Relaxed point defects in Y2ZnTe4 (Pnma)

Each is one defect in a periodic cell, named by the atoms that it adds and removes. Nearby atoms may have rearranged, and its site needn't be the most stable one. Unless it was free, the lattice is the bulk crystal's, which may come from another functional.

One Te vacancy (Te31Y16Zn8, charge +2), relaxed in r2SCAN+rVV10:
55
Lattice="0 8.7241 -7.0865 0 8.7241 7.0865 15.1095 0 0" pbc="T T T"
Y 15.071 8.698 -7.057
Te 2.582 8.791 -5.377
Te 10.017 8.752 -5.264
Te 13.936 10.902 -5.278
Te 6.218 6.654 -5.197
Zn 1.324 10.899 -4.338
Y 3.645 6.549 -3.508
Y 11.458 10.906 -3.534
Y 7.682 8.502 -3.289
Y 7.682 13.31 -3.289
Zn 13.769 6.507 -2.774
Te 8.854 10.905 -1.896
Te 1.147 2.181 -1.753
Te 5.024 4.382 -1.787
Te 1.137 6.522 -1.803
Te 5.056 8.704 -1.806
Te 12.572 8.67 -1.765
Te 5.062 13.106 -1.802
Te 12.569 13.143 -1.769
Te 12.538 4.378 -1.732
Te 1.342 10.904 -1.73
Te 8.697 6.343 -1.621
Zn 6.174 6.536 -0.719
Zn 6.171 15.28 -0.718
Y 3.629 2.185 -0.186
Y 15.065 4.385 0.029
Y 11.295 6.562 0.001
Y 0.014 8.729 -0.026
Y 3.821 10.904 0.023
Y 0.012 13.081 -0.03
Y 11.296 15.252 -0.001
Zn 9.572 2.182 0.502
Zn 8.877 10.905 0.724
Te 2.57 4.296 1.711
Te 13.791 6.575 1.708
Te 2.536 8.748 1.743
Te 6.381 10.907 1.681
Te 13.947 10.907 1.747
Te 2.535 13.059 1.741
Te 13.791 15.232 1.708
Te 10.013 4.337 1.822
Te 10.062 8.759 1.766
Te 10.055 13.055 1.762
Te 6.221 6.435 1.888
Zn 1.319 10.903 2.726
Y 7.506 8.75 3.458
Y 11.441 10.908 3.468
Y 7.506 13.063 3.457
Y 3.649 6.53 3.578
Zn 13.772 6.582 4.311
Te 8.839 10.907 5.165
Te 1.139 6.563 5.282
Te 5.015 8.706 5.292
Te 12.544 8.712 5.353
Te 8.694 6.746 5.464

One Te vacancy (Te31Y16Zn8, charge -2), loosely relaxed in r2SCAN+rVV10:
55
Lattice="0 8.7241 -7.0865 0 8.7241 7.0865 15.1095 0 0" pbc="T T T"
Y 0.013 8.708 -7.072
Te 10.102 8.751 -5.389
Te 2.58 8.775 -5.346
Te 13.94 10.903 -5.3
Te 6.273 6.54 -5.229
Zn 1.306 10.906 -4.328
Y 7.624 8.819 -3.657
Y 11.282 10.904 -3.649
Y 7.612 4.325 -3.513
Y 3.772 6.546 -3.519
Zn 13.831 6.544 -2.804
Te 5.048 8.777 -1.892
Te 5.055 13.032 -1.891
Te 12.639 4.38 -1.769
Te 1.198 6.557 -1.797
Te 8.71 6.633 -1.786
Te 12.602 8.697 -1.809
Te 8.86 10.904 -1.829
Te 12.6 13.114 -1.809
Te 8.702 15.179 -1.779
Te 1.336 2.181 -1.702
Te 8.766 2.183 -1.656
Te 5.086 4.434 -1.73
Te 1.359 10.907 -1.698
Zn 6.262 6.664 -0.767
Zn 6.254 15.151 -0.762
Y 3.843 2.185 -0.061
Y 11.236 6.534 -0.075
Y 11.234 15.278 -0.078
Y 0.01 4.375 0.013
Y 15.083 8.745 -0.015
Y 15.083 13.067 -0.015
Y 3.882 10.904 0.058
Zn 8.936 10.905 0.793
Zn 8.152 2.182 1.25
Te 2.574 4.317 1.738
Te 10.099 4.338 1.703
Te 13.781 6.559 1.664
Te 6.428 10.908 1.732
Te 13.779 15.251 1.667
Te 2.513 8.75 1.76
Te 10.127 8.742 1.823
Te 13.88 10.906 1.805
Te 2.517 13.059 1.757
Te 10.125 13.066 1.819
Te 6.278 6.55 1.852
Zn 1.257 10.905 2.742
Y 7.627 4.269 3.43
Y 3.779 6.538 3.565
Y 7.609 8.762 3.575
Y 11.236 10.904 3.636
Zn 13.836 6.542 4.279
Te 1.2 6.53 5.29
Te 12.646 8.705 5.312
Te 5.074 8.653 5.354

One Te vacancy (Te31Y16Zn8, charge +1, atomic moments summing to 0.6 μB), relaxed in r2SCAN+rVV10:
55
Lattice="0 8.7241 -7.0865 0 8.7241 7.0865 15.1095 0 0" pbc="T T T"
Y 15.07 8.711 -7.064
Te 2.575 8.777 -5.364
Te 13.93 10.903 -5.264
Te 6.226 6.618 -5.208
Te 10.025 8.744 -5.241
Zn 1.329 10.903 -4.345
Y 3.686 6.525 -3.488
Y 11.437 10.906 -3.511
Y 7.664 8.474 -3.301
Y 7.661 13.336 -3.303
Zn 13.763 6.507 -2.773
Te 8.815 10.904 -1.909
Te 1.128 2.184 -1.775
Te 5.043 4.359 -1.763
Te 1.136 6.517 -1.817
Te 5.055 8.697 -1.804
Te 12.572 8.67 -1.754
Te 5.06 13.112 -1.8
Te 12.569 13.145 -1.758
Te 12.53 4.377 -1.736
Te 1.328 10.905 -1.73
Te 8.731 6.347 -1.633
Zn 6.206 6.526 -0.732
Zn 6.205 15.289 -0.735
Y 3.58 2.186 -0.168
Y 15.065 4.375 0.025
Y 11.304 6.555 0.018
Y 0.021 8.724 -0.031
Y 3.82 10.904 0.005
Y 0.021 13.086 -0.032
Y 11.307 15.257 0.017
Zn 9.591 2.178 0.512
Zn 8.813 10.906 0.722
Te 2.569 4.312 1.723
Te 13.81 6.57 1.705
Te 2.54 8.744 1.728
Te 10.043 8.766 1.74
Te 6.337 10.909 1.709
Te 13.938 10.906 1.735
Te 2.541 13.059 1.733
Te 10.036 13.051 1.738
Te 13.815 15.239 1.707
Te 10.019 4.339 1.842
Te 6.225 6.471 1.879
Zn 1.311 10.899 2.699
Y 11.411 10.909 3.435
Y 7.512 8.758 3.481
Y 7.513 13.056 3.48
Y 3.688 6.558 3.6
Zn 13.766 6.583 4.311
Te 8.863 10.907 5.173
Te 1.138 6.567 5.269
Te 5.032 8.729 5.319
Te 12.533 8.712 5.347
Te 8.731 6.741 5.45

One Te vacancy (Te31Y16Zn8, charge -1, atomic moments summing to 0.5 μB), relaxed in r2SCAN+rVV10:
55
Lattice="0 8.7241 -7.0865 0 8.7241 7.0865 15.1095 0 0" pbc="T T T"
Te 10.087 8.776 -5.386
Te 2.588 8.79 -5.347
Te 13.968 10.905 -5.292
Te 6.259 6.535 -5.234
Zn 1.319 10.906 -4.297
Y 7.622 8.803 -3.655
Y 11.342 10.905 -3.651
Y 7.61 4.324 -3.511
Y 3.745 6.541 -3.518
Zn 13.808 6.559 -2.804
Te 5.062 8.759 -1.884
Te 8.882 10.904 -1.859
Te 5.067 13.049 -1.882
Te 12.617 4.405 -1.758
Te 1.18 6.559 -1.811
Te 8.723 6.627 -1.798
Te 12.586 8.696 -1.785
Te 12.576 13.119 -1.786
Te 8.717 15.186 -1.791
Te 1.339 2.18 -1.709
Te 8.794 2.183 -1.678
Te 5.084 4.431 -1.735
Te 1.359 10.906 -1.683
Zn 6.279 6.643 -0.763
Zn 6.27 15.17 -0.763
Y 3.846 2.184 -0.065
Y 0.009 4.381 0.004
Y 11.221 6.539 -0.033
Y 15.088 8.749 -0.011
Y 3.896 10.904 0.04
Y 15.082 13.062 -0.012
Y 11.218 15.28 -0.035
Y 0.013 17.429 0.007
Zn 8.914 10.907 0.753
Zn 8.131 2.181 1.212
Te 2.584 4.3 1.738
Te 10.082 4.314 1.702
Te 13.792 6.559 1.671
Te 6.422 10.907 1.74
Te 13.787 15.252 1.671
Te 2.529 8.757 1.75
Te 10.109 8.762 1.814
Te 13.891 10.905 1.812
Te 2.526 13.049 1.75
Te 10.112 13.048 1.812
Te 6.264 6.55 1.851
Zn 1.268 10.902 2.74
Y 7.625 4.283 3.433
Y 3.751 6.542 3.569
Y 7.607 8.763 3.578
Y 11.283 10.904 3.628
Zn 13.816 6.525 4.283
Te 1.185 6.525 5.282
Te 5.073 8.658 5.347
Te 12.628 8.682 5.322

One Y vacancy (Te32Y15Zn8, charge -3), loosely relaxed in r2SCAN+rVV10:
55
Lattice="0 8.7241 -7.0865 0 8.7241 7.0865 15.1095 0 0" pbc="T T T"
Te 6.256 6.542 -5.267
Te 2.523 8.718 -5.294
Te 10.11 8.763 -5.323
Te 13.966 10.903 -5.279
Zn 1.433 10.905 -4.356
Y 7.522 8.804 -3.642
Y 11.447 10.905 -3.605
Y 7.442 4.388 -3.456
Y 3.732 6.584 -3.517
Zn 13.81 6.537 -2.815
Te 8.918 10.901 -1.884
Te 4.972 4.403 -1.753
Te 12.595 4.407 -1.755
Te 1.156 6.541 -1.802
Te 8.726 6.603 -1.789
Te 5.068 8.74 -1.779
Te 12.598 8.696 -1.77
Te 5.07 13.068 -1.777
Te 12.595 13.118 -1.77
Te 8.725 15.203 -1.785
Te 1.333 10.906 -1.686
Te 1.449 2.184 -1.624
Zn 6.214 6.504 -0.824
Zn 6.213 15.3 -0.818
Y 11.233 6.558 -0.051
Y 11.234 15.255 -0.051
Y 0.12 0.047 0.009
Y 0.115 4.316 0.01
Y 0.024 8.715 0.004
Y 0.023 13.095 0.005
Y 3.852 10.903 0.061
Zn 8.88 10.908 0.733
Zn 8.781 2.183 0.801
Te 6.318 2.18 1.664
Te 13.763 6.534 1.661
Te 6.415 10.903 1.745
Te 13.763 15.277 1.661
Te 10.111 4.324 1.763
Te 2.522 4.369 1.793
Te 6.256 6.542 1.814
Te 2.498 8.775 1.794
Te 10.047 8.757 1.803
Te 13.919 10.902 1.771
Te 2.503 13.035 1.791
Te 10.042 13.058 1.805
Zn 1.256 10.908 2.914
Y 7.524 4.279 3.443
Y 11.398 10.906 3.523
Y 3.732 6.501 3.568
Y 7.446 8.695 3.629
Zn 13.81 6.553 4.271
Te 8.878 10.904 5.249
Te 1.156 6.544 5.283
Te 4.976 8.676 5.333
Te 12.601 8.683 5.33

One Y vacancy (Te32Y15Zn8, charge -2, atomic moments summing to 0.6 μB), relaxed in r2SCAN+rVV10:
55
Lattice="0 8.7241 -7.0865 0 8.7241 7.0865 15.1095 0 0" pbc="T T T"
Te 6.251 6.533 -5.264
Te 2.53 8.705 -5.329
Te 10.112 8.763 -5.322
Te 13.997 10.905 -5.265
Zn 1.463 10.903 -4.362
Y 7.526 8.805 -3.645
Y 11.446 10.905 -3.605
Y 7.462 4.386 -3.454
Y 3.739 6.561 -3.502
Zn 13.804 6.542 -2.817
Te 8.915 10.902 -1.881
Te 12.582 4.416 -1.765
Te 1.161 6.555 -1.811
Te 8.715 6.61 -1.778
Te 5.056 8.741 -1.79
Te 12.599 8.697 -1.767
Te 5.061 13.071 -1.792
Te 12.594 13.113 -1.764
Te 8.717 15.2 -1.778
Te 4.969 4.402 -1.729
Te 1.346 10.904 -1.699
Te 1.431 2.179 -1.606
Zn 6.212 6.522 -0.817
Zn 6.214 15.29 -0.816
Y 0.067 0.035 -0.01
Y 0.065 4.324 -0.012
Y 11.226 6.561 -0.047
Y 0.016 8.724 0.005
Y 0.016 13.085 0.004
Y 11.226 15.251 -0.047
Y 3.869 10.906 0.058
Zn 8.881 10.908 0.734
Zn 8.788 2.182 0.804
Te 6.315 2.182 1.661
Te 13.768 6.537 1.659
Te 13.768 15.269 1.657
Te 10.111 4.324 1.764
Te 2.534 4.375 1.752
Te 6.252 6.549 1.821
Te 2.506 8.778 1.793
Te 10.046 8.757 1.805
Te 6.413 10.905 1.757
Te 13.944 10.906 1.806
Te 2.508 13.035 1.793
Te 10.041 13.057 1.809
Zn 1.286 10.907 2.907
Y 7.53 4.279 3.443
Y 11.387 10.906 3.517
Y 3.739 6.525 3.583
Y 7.465 8.698 3.629
Zn 13.798 6.546 4.271
Te 1.16 6.529 5.273
Te 12.584 8.673 5.323
Te 8.881 10.903 5.253
Te 4.971 8.682 5.352

One Zn vacancy (Te32Y16Zn7, charge -2), loosely relaxed in r2SCAN+rVV10:
55
Lattice="0 8.7241 -7.0865 0 8.7241 7.0865 15.1095 0 0" pbc="T T T"
Y 0.038 8.756 -6.969
Te 2.553 8.733 -5.335
Te 10.055 8.744 -5.306
Te 13.942 10.906 -5.275
Te 6.236 6.545 -5.215
Y 11.493 10.908 -3.659
Y 3.639 6.617 -3.553
Y 7.521 4.356 -3.538
Y 7.546 8.726 -3.522
Y 7.546 13.082 -3.522
Zn 13.787 6.551 -2.807
Te 8.928 10.902 -1.881
Te 5.008 4.395 -1.801
Te 1.133 6.507 -1.79
Te 5.039 8.682 -1.753
Te 12.566 8.691 -1.764
Te 1.334 10.907 -1.788
Te 5.045 13.125 -1.75
Te 12.566 13.125 -1.769
Te 1.319 2.181 -1.661
Te 12.603 4.401 -1.742
Te 8.712 6.533 -1.735
Te 8.709 15.277 -1.736
Zn 6.219 6.511 -0.747
Zn 6.22 15.295 -0.742
Y 0.052 8.788 -0.064
Y 0.05 13.023 -0.065
Y 11.263 6.545 -0.038
Y 3.751 10.905 0.001
Y 11.263 15.267 -0.038
Y 3.806 2.179 0.106
Y 0.04 4.33 0.118
Zn 8.879 2.182 0.74
Zn 8.873 10.906 0.732
Te 6.411 2.181 1.744
Te 13.781 6.599 1.667
Te 6.387 10.907 1.71
Te 13.782 15.211 1.67
Te 2.561 4.348 1.753
Te 10.049 4.347 1.778
Te 2.517 8.758 1.787
Te 10.075 8.766 1.796
Te 13.953 10.905 1.808
Te 10.076 13.045 1.796
Te 2.52 13.054 1.781
Te 6.236 6.54 1.867
Zn 1.324 10.906 2.819
Y 3.641 6.467 3.534
Y 7.519 8.732 3.547
Y 11.447 10.906 3.534
Zn 13.788 6.542 4.275
Te 8.888 10.906 5.218
Te 1.133 6.578 5.293
Te 5.007 8.686 5.288
Te 12.606 8.688 5.345

One Zn vacancy (Te32Y16Zn7, charge -1, atomic moments summing to 0.6 μB), loosely relaxed in r2SCAN+rVV10:
55
Lattice="0 8.7241 -7.0865 0 8.7241 7.0865 15.1095 0 0" pbc="T T T"
Y 15.081 8.766 -7.024
Te 2.544 8.719 -5.375
Te 10.068 8.753 -5.308
Te 6.228 6.546 -5.206
Te 14.034 10.908 -5.219
Y 11.508 10.909 -3.655
Y 7.53 4.356 -3.535
Y 3.655 6.587 -3.521
Y 7.561 8.729 -3.523
Y 7.56 13.078 -3.523
Zn 13.789 6.549 -2.808
Te 8.936 10.903 -1.881
Te 5.005 4.407 -1.775
Te 12.578 4.408 -1.756
Te 1.15 6.511 -1.78
Te 5.036 8.688 -1.767
Te 12.573 8.684 -1.763
Te 1.343 10.905 -1.794
Te 5.044 13.119 -1.762
Te 12.574 13.132 -1.768
Te 1.322 2.18 -1.664
Te 8.705 6.532 -1.727
Te 8.703 15.277 -1.731
Zn 6.226 6.534 -0.733
Zn 6.227 15.274 -0.731
Y 0.045 8.797 -0.054
Y 0.044 13.011 -0.052
Y 11.256 6.548 -0.03
Y 3.76 10.905 0.007
Y 11.253 15.264 -0.032
Y 3.841 2.179 0.068
Y 15.089 4.322 0.065
Zn 8.88 2.182 0.737
Zn 8.854 10.906 0.728
Te 6.408 2.181 1.742
Te 2.554 4.361 1.718
Te 13.792 6.589 1.667
Te 6.371 10.904 1.73
Te 13.79 15.223 1.666
Te 10.061 4.338 1.776
Te 2.516 8.753 1.786
Te 10.064 8.768 1.79
Te 13.948 10.903 1.817
Te 10.057 13.047 1.787
Te 2.519 13.057 1.783
Te 6.229 6.54 1.879
Zn 1.323 10.905 2.817
Y 11.427 10.91 3.516
Y 3.656 6.496 3.567
Y 7.531 8.731 3.551
Zn 13.79 6.545 4.279
Te 8.884 10.906 5.217
Te 1.151 6.574 5.308
Te 5.002 8.675 5.312
Te 12.575 8.684 5.326

One interstitial Te atom (Te33Y16Zn8, charge -2), loosely relaxed in r2SCAN+rVV10:
57
Lattice="0 8.7241 -7.0865 0 8.7241 7.0865 15.1095 0 0" pbc="T T T"
Te 10.094 8.75 -5.356
Te 2.494 8.533 -5.314
Te 6.021 6.543 -5.061
Zn 1.18 10.486 -4.155
Y 7.579 8.698 -3.58
Y 11.464 10.853 -3.599
Y 7.5 13.07 -3.503
Y 3.479 6.54 -2.978
Zn 13.14 6.542 -2.987
Te 0.521 6.539 -2.32
Te 8.899 10.896 -1.883
Te 8.784 6.538 -1.794
Te 12.573 13.101 -1.802
Te 4.937 13.217 -1.826
Te 5.167 4.279 -1.723
Te 5.174 8.8 -1.726
Te 8.555 15.265 -1.66
Te 1.334 2.254 -1.578
Te 12.552 4.327 -1.644
Te 12.554 8.756 -1.647
Te 1.326 10.836 -1.577
Zn 6.31 6.537 -0.776
Zn 6.074 15.276 -0.59
Y 11.174 15.268 -0.19
Y 15.089 0.016 0.001
Y 11.269 6.539 0.002
Y 15.089 13.072 0.003
Y 3.873 2.027 0.076
Y 0.364 4.585 0.076
Te 2.72 6.55 0.118
Y 0.361 8.505 0.076
Y 3.872 11.048 0.071
Zn 8.901 2.196 0.725
Zn 8.901 10.89 0.725
Te 13.618 15.268 1.529
Te 6.432 2.164 1.73
Te 13.774 6.543 1.716
Te 6.429 10.918 1.725
Te 10.082 13.065 1.732
Te 13.966 2.25 1.762
Te 10.051 4.332 1.829
Te 6.319 6.537 1.837
Te 10.062 8.758 1.827
Te 13.96 10.839 1.759
Te 2.496 13.276 1.769
Te 2.582 3.816 2.145
Te 2.571 9.274 2.153
Zn 1.172 11.333 2.931
Y 3.536 6.544 3.154
Y 11.458 10.962 3.486
Y 7.568 13.106 3.508
Y 7.506 8.734 3.575
Zn 13.818 6.551 4.315
Te 4.936 8.6 5.246
Te 8.897 10.911 5.202
Te 1.165 6.545 5.261
Te 12.575 8.719 5.289

One interstitial Te atom (Te33Y16Zn8, charge -1, atomic moments summing to 0.6 μB), relaxed in r2SCAN+rVV10:
57
Lattice="0 8.7241 -7.0865 0 8.7241 7.0865 15.1095 0 0" pbc="T T T"
Te 2.492 8.54 -5.351
Te 10.112 8.755 -5.356
Te 6.041 6.55 -5.089
Zn 1.194 10.511 -4.198
Y 7.533 4.38 -3.552
Y 7.611 8.703 -3.592
Y 11.461 10.859 -3.596
Y 7.528 13.066 -3.506
Y 3.541 6.612 -3.077
Zn 13.198 6.461 -2.968
Te 0.618 6.454 -2.296
Te 8.918 10.891 -1.875
Te 8.773 6.531 -1.785
Te 12.575 13.087 -1.792
Te 4.961 13.202 -1.821
Te 5.092 4.352 -1.695
Te 12.583 8.703 -1.697
Te 5.206 8.823 -1.742
Te 8.583 15.267 -1.669
Te 1.334 2.24 -1.609
Te 12.559 4.29 -1.61
Te 1.349 10.828 -1.613
Zn 6.318 6.569 -0.755
Zn 6.109 15.276 -0.617
Y 11.184 15.251 -0.16
Y 11.255 6.532 0.001
Y 0.232 8.551 0.045
Y 3.898 11.043 0.042
Y 15.102 13.064 -0.021
Y 3.887 2.03 0.06
Y 0.307 4.553 0.111
Te 2.671 6.79 0.217
Zn 8.898 2.196 0.734
Zn 8.896 10.898 0.734
Te 13.65 15.25 1.553
Te 6.429 2.166 1.736
Te 13.752 6.543 1.727
Te 13.899 10.847 1.725
Te 6.423 10.916 1.737
Te 13.961 2.245 1.757
Te 10.062 4.328 1.827
Te 10.063 8.756 1.818
Te 10.058 13.069 1.763
Te 2.502 13.207 1.781
Te 6.306 6.533 1.851
Te 2.594 3.858 2.09
Te 2.579 9.227 2.142
Zn 1.061 11.334 2.917
Y 3.571 6.528 3.257
Y 11.418 10.95 3.508
Y 7.52 8.73 3.568
Zn 13.812 6.532 4.327
Te 8.865 10.913 5.214
Te 1.167 6.542 5.27
Te 4.952 8.605 5.254
Te 12.566 8.699 5.286
Y 15.069 8.734 7.076

One interstitial Y atom (Te32Y17Zn8, charge +3), relaxed in r2SCAN+rVV10:
57
Lattice="0 8.7241 -7.0865 0 8.7241 7.0865 15.1095 0 0" pbc="T T T"
Te 2.523 8.802 -5.354
Te 6.284 6.511 -5.25
Te 10.135 8.744 -5.31
Te 6.414 10.878 -5.325
Te 13.924 10.904 -5.29
Zn 1.175 10.75 -4.213
Y 3.674 6.52 -3.777
Y 7.64 8.696 -3.605
Y 11.401 10.904 -3.556
Y 7.602 13.028 -3.523
Zn 13.559 6.525 -2.839
Te 1.178 6.525 -1.868
Te 5.04 4.479 -1.766
Te 8.881 6.517 -1.848
Te 5.038 8.563 -1.77
Te 8.871 10.843 -1.842
Te 5.091 13.053 -1.75
Te 12.58 13.094 -1.761
Te 8.743 15.24 -1.779
Te 1.122 15.25 -1.761
Te 12.589 4.359 -1.741
Te 12.592 8.687 -1.733
Te 1.392 10.876 -1.656
Te 1.396 2.168 -1.639
Zn 6.308 15.224 -0.762
Zn 6.598 6.528 -0.736
Y 3.936 2.163 0.043
Y 15.069 4.316 -0.004
Y 3.555 6.52 0.026
Y 11.3 6.52 0.039
Y 15.072 8.731 0.001
Y 3.932 10.872 0.039
Y 15.076 13.049 -0.014
Y 11.252 15.24 -0.035
Zn 8.897 2.146 0.762
Zn 8.893 10.868 0.762
Te 13.849 6.521 1.692
Te 2.532 12.956 1.737
Te 13.808 15.247 1.688
Te 10.077 4.307 1.782
Te 10.077 8.72 1.793
Te 6.408 10.876 1.768
Te 13.934 10.87 1.801
Te 10.12 13.008 1.768
Te 2.524 4.32 1.85
Te 6.166 6.521 1.871
Te 2.524 8.722 1.858
Zn 1.181 11.014 2.894
Y 11.405 10.858 3.527
Y 7.64 13.055 3.489
Y 7.595 8.729 3.574
Y 3.699 6.517 3.85
Zn 13.762 6.513 4.293
Te 8.881 10.906 5.247
Te 12.581 8.661 5.321
Te 5.088 8.688 5.357
Y 15.067 8.723 7.073

One interstitial Y atom (Te32Y17Zn8, charge +2, atomic moments summing to 0.6 μB), relaxed in r2SCAN+rVV10:
57
Lattice="0 8.7241 -7.0865 0 8.7241 7.0865 15.1095 0 0" pbc="T T T"
Te 10.128 8.744 -5.311
Te 2.542 8.761 -5.338
Te 6.409 10.877 -5.325
Te 13.921 10.892 -5.298
Te 6.255 6.517 -5.242
Zn 1.184 10.719 -4.227
Y 3.692 6.522 -3.626
Y 7.621 8.695 -3.604
Y 11.402 10.907 -3.561
Y 7.579 13.029 -3.511
Zn 13.557 6.53 -2.822
Te 1.146 6.521 -1.87
Te 8.879 6.518 -1.853
Te 8.877 10.844 -1.845
Te 5.069 13.074 -1.756
Te 12.589 13.091 -1.753
Te 1.146 15.245 -1.769
Te 8.743 15.239 -1.775
Te 1.38 2.167 -1.668
Te 5.084 4.437 -1.741
Te 12.586 4.351 -1.736
Te 5.078 8.607 -1.749
Te 12.584 8.696 -1.724
Te 1.379 10.875 -1.662
Zn 6.298 15.228 -0.755
Zn 6.589 6.528 -0.741
Y 3.908 2.15 0.043
Y 15.096 4.324 -0.001
Y 3.558 6.522 0.028
Y 11.304 6.516 0.033
Y 15.096 8.716 0.002
Y 3.908 10.882 0.043
Y 15.099 13.054 -0.005
Y 11.254 15.241 -0.037
Y 15.097 17.437 -0.006
Zn 8.89 2.146 0.758
Zn 8.886 10.867 0.761
Te 13.843 6.519 1.699
Te 2.553 13.009 1.737
Te 13.801 15.246 1.694
Te 2.513 4.281 1.848
Te 10.064 4.31 1.785
Te 10.073 8.716 1.792
Te 6.405 10.874 1.765
Te 13.924 10.875 1.786
Te 10.117 13.006 1.767
Te 6.219 6.517 1.865
Te 2.506 8.761 1.851
Zn 1.188 11.062 2.85
Y 11.405 10.854 3.524
Y 7.621 13.06 3.486
Y 7.578 8.726 3.576
Y 3.703 6.517 3.715
Zn 13.786 6.508 4.304
Te 8.88 10.906 5.24
Te 5.07 8.673 5.343
Te 12.594 8.66 5.327

One interstitial Zn atom (Te32Y16Zn9, charge +2), relaxed in r2SCAN+rVV10:
57
Lattice="0 8.7241 -7.0865 0 8.7241 7.0865 15.1095 0 0" pbc="T T T"
Zn 12.516 8.977 -6.097
Te 10.022 8.741 -5.399
Te 2.614 8.735 -5.329
Te 6.433 10.847 -5.341
Te 6.239 6.566 -5.209
Te 13.983 10.952 -5.25
Zn 1.452 10.824 -4.248
Y 7.529 13.059 -3.558
Y 3.707 6.493 -3.491
Y 11.356 10.904 -3.533
Y 7.465 8.714 -3.423
Zn 13.757 6.573 -2.795
Te 5.048 4.386 -1.772
Te 12.566 4.421 -1.764
Te 1.133 6.612 -1.845
Te 4.977 8.669 -1.751
Te 12.566 8.704 -1.758
Te 8.868 10.903 -1.838
Te 5.014 13.109 -1.795
Te 12.626 13.068 -1.784
Te 8.638 15.265 -1.76
Te 1.382 2.233 -1.709
Te 8.714 6.537 -1.745
Te 1.324 10.9 -1.666
Zn 6.241 6.539 -0.745
Zn 6.157 15.265 -0.732
Y 11.127 15.073 -0.155
Y 0.016 4.434 -0.091
Y 3.919 2.204 0.031
Y 11.221 6.56 -0.02
Y 15.093 8.743 0.036
Y 0.023 13.069 -0.004
Y 3.87 10.918 0.055
Zn 8.859 2.282 0.704
Zn 8.879 10.859 0.768
Te 13.728 15.355 1.646
Te 13.762 6.543 1.699
Te 2.528 8.743 1.749
Te 6.404 10.91 1.732
Te 2.469 4.294 1.764
Te 10.099 4.33 1.809
Te 6.246 6.53 1.846
Te 10.105 8.75 1.83
Te 13.955 10.945 1.827
Te 10.071 13.036 1.788
Te 2.508 13.062 1.761
Zn 1.341 10.878 2.77
Y 3.729 6.526 3.53
Y 7.529 8.736 3.529
Y 11.411 10.934 3.509
Y 7.542 13.086 3.54
Zn 13.855 6.466 4.293
Te 8.894 10.902 5.21
Te 1.199 6.48 5.254
Te 5.002 8.684 5.286
Te 12.625 8.682 5.376
Y 0.269 8.705 6.988

One interstitial Zn atom (Te32Y16Zn9, charge +1, atomic moments summing to 0.6 μB), loosely relaxed in r2SCAN+rVV10:
57
Lattice="0 8.7241 -7.0865 0 8.7241 7.0865 15.1095 0 0" pbc="T T T"
Zn 12.526 8.969 -6.09
Te 10.029 8.761 -5.369
Te 2.593 8.727 -5.338
Te 6.418 10.858 -5.346
Te 6.241 6.561 -5.209
Te 13.965 10.97 -5.224
Zn 1.44 10.82 -4.251
Y 3.705 6.494 -3.495
Y 11.339 10.926 -3.524
Y 7.532 13.068 -3.55
Y 7.464 8.719 -3.434
Zn 13.763 6.587 -2.78
Te 5.056 4.384 -1.771
Te 12.57 4.412 -1.773
Te 1.144 6.605 -1.841
Te 4.971 8.672 -1.751
Te 12.57 8.725 -1.756
Te 8.848 10.905 -1.836
Te 5.017 13.11 -1.786
Te 12.621 13.08 -1.797
Te 1.358 2.214 -1.709
Te 8.715 6.54 -1.744
Te 1.329 10.905 -1.666
Te 8.663 15.261 -1.739
Zn 6.242 6.547 -0.745
Zn 6.175 15.266 -0.735
Y 0.008 4.423 -0.087
Y 11.198 15.118 -0.128
Y 3.886 2.193 0.023
Y 11.25 6.563 -0.044
Y 15.101 8.743 0.024
Y 0.001 13.092 -0.013
Y 3.845 10.921 0.07
Zn 8.856 2.286 0.717
Zn 8.881 10.861 0.772
Te 13.771 6.544 1.663
Te 6.403 10.902 1.738
Te 13.768 15.287 1.668
Te 2.476 4.294 1.757
Te 10.09 4.348 1.803
Te 6.244 6.529 1.85
Te 2.527 8.739 1.754
Te 10.105 8.74 1.822
Te 13.955 10.922 1.818
Te 10.081 13.035 1.782
Te 2.506 13.066 1.761
Zn 1.332 10.883 2.765
Y 3.718 6.521 3.537
Y 7.543 8.721 3.537
Y 11.421 10.918 3.501
Y 7.556 13.082 3.537
Zn 13.872 6.467 4.269
Te 8.896 10.896 5.215
Te 1.208 6.502 5.263
Te 5.01 8.682 5.284
Te 12.627 8.653 5.31
Y 0.182 8.698 7.014

Te in place of one Y atom (Te33Y15Zn8, charge +1), relaxed in r2SCAN+rVV10:
56
Lattice="0 8.7241 -7.0865 0 8.7241 7.0865 15.1095 0 0" pbc="T T T"
Te 2.481 8.776 -5.358
Te 10.076 8.732 -5.336
Te 13.983 10.874 -5.326
Te 6.211 6.537 -5.235
Zn 1.33 10.939 -4.287
Y 7.555 8.712 -3.556
Y 11.396 10.865 -3.606
Y 3.681 6.508 -3.541
Zn 13.814 6.625 -2.823
Te 8.89 10.894 -1.871
Te 5.02 4.405 -1.795
Te 12.608 4.451 -1.82
Te 1.162 6.554 -1.826
Te 4.989 8.703 -1.848
Te 12.575 8.709 -1.752
Te 5.023 13.136 -1.793
Te 12.603 13.083 -1.795
Te 8.696 15.268 -1.753
Te 1.341 2.145 -1.667
Te 8.681 6.543 -1.737
Te 1.35 10.912 -1.69
Zn 6.198 6.578 -0.761
Zn 6.215 15.283 -0.749
Y 11.218 6.543 -0.051
Y 11.207 15.225 -0.072
Y 3.908 2.223 0.05
Y -0.001 4.386 -0.035
Y 0.001 8.724 -0.016
Y 3.893 10.902 0.023
Y 0.005 13.056 0.006
Zn 8.894 2.174 0.73
Zn 8.911 10.876 0.741
Te 13.766 6.532 1.649
Te 13.774 15.299 1.635
Te 6.413 2.177 1.733
Te 2.534 8.738 1.726
Te 6.427 10.901 1.718
Te 10.092 4.315 1.776
Te 2.506 4.361 1.771
Te 6.222 6.551 1.849
Te 10.12 8.746 1.821
Te 13.95 10.89 1.799
Te 2.509 13.001 1.786
Te 10.093 13.044 1.777
Zn 1.301 10.83 2.789
Y 7.556 4.36 3.533
Y 7.557 8.733 3.533
Y 11.432 10.936 3.515
Y 7.555 13.085 3.531
Y 3.717 6.58 3.582
Zn 13.783 6.494 4.241
Te 8.901 10.912 5.214
Te 1.127 6.57 5.295
Te 5.032 8.717 5.31
Te 12.636 8.659 5.319
Te 0 8.72 7.072
